Relaxed surfaces of SSe4Zn5 (I-4)

Miller indices refer to the conventional cell with roughly a = 8.9 Å, c = 5.6 Å. A slab's termination, or an adsorbate's site, needn't be the most stable one. Unless it was free, the lattice is the bulk crystal's, which may come from another functional.

A (120) slab (6 S, 24 Se and 30 Zn atoms), relaxed in r2SCAN:
60
Lattice="5.609 0 0 0 19.8271 0 0 0 23.9747" pbc="T T F"
Se 2.769 1.991 6.84
Se 2.784 5.983 6.822
Se 2.795 17.791 6.845
Se 2.79 13.885 6.861
S 2.806 9.919 6.992
Zn 3.904 3.983 7.474
Zn 3.858 7.988 7.525
Zn 3.842 11.856 7.52
Zn 3.88 19.815 7.473
Zn 3.961 15.84 7.558
Zn 1.55 1.973 8.946
Zn 1.504 5.956 8.889
Zn 1.527 9.921 8.911
Zn 1.453 13.944 8.895
Zn 1.455 17.772 8.88
Se 0.088 11.906 9.036
S 0.089 15.858 9.045
Se 0.091 19.817 9.026
Se 0.089 3.952 9.055
Se 0.084 7.947 9.065
S 2.874 1.982 10.934
Se 2.877 13.901 10.946
Se 2.877 17.837 10.921
Zn 4.233 0.058 11.008
Zn 4.229 3.906 11.045
Se 2.87 5.952 10.968
Se 2.873 9.895 11.003
Zn 4.352 15.866 10.992
Zn 4.336 7.924 11.129
Zn 4.289 11.9 11.059
Zn 1.532 1.989 12.846
Zn 1.424 6.008 12.929
Zn 1.484 17.84 12.916
Se 0.069 0.018 12.972
Se 0.065 3.962 13.007
S 0.069 7.932 13.04
Zn 1.428 9.855 12.966
Zn 1.548 13.875 12.983
Se 0.073 15.84 13.029
Se 0.072 11.903 13.054
Se 2.889 1.967 14.909
Se 2.894 5.962 14.919
Se 2.896 9.924 14.949
S 2.894 13.883 14.929
Se 2.892 17.834 14.939
Zn 4.355 7.94 15.029
Zn 4.308 3.958 15.086
Zn 4.26 11.969 15.095
Zn 4.258 15.797 15.079
Zn 4.332 19.82 15.064
Zn 1.054 1.926 16.449
Zn 1.157 13.901 16.416
Zn 1.099 5.93 16.5
Zn 1.075 9.925 16.501
Zn 1.038 17.885 16.454
S 0.002 19.822 16.982
Se 5.573 7.923 17.134
Se 5.6 11.949 17.13
Se 5.594 15.856 17.114
Se 5.588 3.93 17.153

A (312) slab (6 S, 24 Se and 30 Zn atoms), relaxed in r2SCAN with the first 20 atoms held:
60
Lattice="6.8685 0 0 2.288 16.1898 0 0 0 23.996" pbc="T T F"
Zn 2.26 4.011 10.936
Zn 4.579 0.809 11.005
Se 4.589 3.254 10.999
Se 2.279 6.46 11.013
Se 6.853 9.717 10.992
Zn 4.57 10.605 11.014
S 4.578 12.951 11.005
Zn 2.365 13.73 10.994
Se 2.305 16.184 11.017
Zn 6.83 7.268 11.077
Zn 5.693 13.726 12.919
Se 1.129 3.241 12.975
Zn 5.715 4.13 12.997
S 5.723 6.476 12.988
Zn 3.51 7.254 12.976
Se 3.45 9.709 13
Zn 8.013 10.523 12.988
Se 8.022 12.969 12.982
Se 5.712 16.174 12.996
Zn 1.107 0.793 13.06
Se 0.102 0.087 6.86
Se 4.623 3.296 6.878
Se 2.327 6.508 6.867
Se 4.689 12.997 6.888
S 6.918 9.737 6.98
Zn 4.881 1.016 7.486
Zn 7.165 7.557 7.52
Zn 4.946 10.714 7.494
Zn 2.611 13.993 7.486
Zn 2.54 4.236 7.561
Zn 1.099 0.867 8.949
Zn 5.749 3.992 8.925
Zn 3.382 7.243 8.935
Zn 7.97 10.482 8.897
S 1.114 3.224 9.039
Se 3.419 9.701 9.029
Se 7.992 12.932 9.034
Zn 5.649 13.707 9.014
Se 5.68 16.171 9.039
Se 5.704 6.448 9.056
Se 2.264 6.459 14.945
Se 4.544 12.943 14.941
Se 4.562 3.21 14.953
Zn 6.792 7.232 14.979
Se 6.841 9.693 14.973
S 9.132 16.172 14.955
Zn 4.61 0.745 15.05
Zn 2.242 4.005 15.065
Zn 4.525 10.496 15.094
Zn 2.244 13.814 15.058
Zn 1.41 0.98 16.434
Zn 6.018 4.275 16.518
Zn 3.719 7.567 16.488
Zn 8.38 10.731 16.489
Zn 6.047 13.967 16.491
S 3.478 9.751 17.014
Se 3.5 0.053 17.11
Se 1.201 3.247 17.132
Se 5.788 6.565 17.102
Se 8.123 13.009 17.135

A (130) slab (8 S, 32 Se and 40 Zn atoms), relaxed in r2SCAN with the first 30 atoms held:
80
Lattice="11.2181 0 0 2.8045 14.0199 0 0 0 25.1559" pbc="T T F"
Zn 1.345 1.903 10.624
Zn 6.954 1.903 10.624
Se 5.61 3.928 10.936
Se 11.219 3.928 10.936
Zn 1.459 5.877 11.256
Zn 7.069 5.877 11.256
Se 5.608 7.831 11.479
Se 11.217 7.831 11.479
Zn 7.011 9.814 11.757
Zn 12.62 9.814 11.757
Se 5.608 11.797 12.035
Se 11.217 11.797 12.035
Zn 7.069 13.751 12.258
Zn 12.678 13.751 12.258
Se 2.806 1.68 12.578
Se 8.415 1.68 12.578
Zn 4.15 3.705 12.89
Zn 9.759 3.705 12.89
S 2.805 5.608 13.159
S 8.414 5.608 13.159
Zn 4.15 7.511 13.428
Zn 9.759 7.511 13.428
Se 2.806 9.536 13.74
Se 8.415 9.536 13.74
Zn 4.264 11.485 14.06
Zn 9.873 11.485 14.06
Se 2.803 13.439 14.283
Se 8.412 13.439 14.283
Zn 1.402 1.402 14.561
Zn 7.011 1.402 14.561
Se 11.185 4.381 6.737
S 11.119 8.404 7.51
S 5.462 8.547 7.485
Zn 12.008 6.31 7.631
Se 11.103 12.323 7.946
Se 5.472 12.441 7.954
Zn 6.996 7.218 8.166
Zn 12.159 10.233 8.287
Zn 6.542 10.399 8.316
Se 2.645 2.166 8.531
Se 8.265 2.174 8.573
Zn 10.061 3.794 8.681
Zn 3.895 0.207 8.946
Zn 9.443 0.166 8.888
Se 2.775 6.181 9.174
Se 8.529 6.018 9.29
Zn 3.78 4.012 9.391
Zn 9.902 8.083 9.422
Zn 4.208 8.13 9.458
Se 2.817 10.111 9.785
Se 8.419 10.069 9.773
Zn 9.825 12.108 9.996
Zn 4.181 12.155 10.011
S 8.438 13.984 10.392
S 14.013 14.008 10.361
Se 5.628 3.414 14.797
Se 11.21 3.407 14.838
Zn 1.48 5.34 15.145
Zn 7.102 5.35 15.13
Se 5.632 7.319 15.373
Se 11.224 7.336 15.396
Zn 6.952 9.352 15.73
Zn 12.675 9.345 15.772
Zn 6.553 13.338 15.802
S 11.341 11.317 15.875
S 5.596 11.243 15.987
Zn 3.828 3.167 16.341
Zn 9.389 3.122 16.385
Zn 12.799 13.486 16.496
Se 8.223 1.106 16.654
Se 2.631 1.161 16.696
Zn 9.399 7.014 16.909
Zn 3.798 7.107 16.908
Zn 9.896 10.267 17.06
Se 2.685 5.047 17.234
Se 8.239 5.018 17.261
Zn 3.746 11.155 17.49
Se 8.251 8.948 17.844
Se 2.715 9.002 17.804
Se 2.776 12.996 18.425
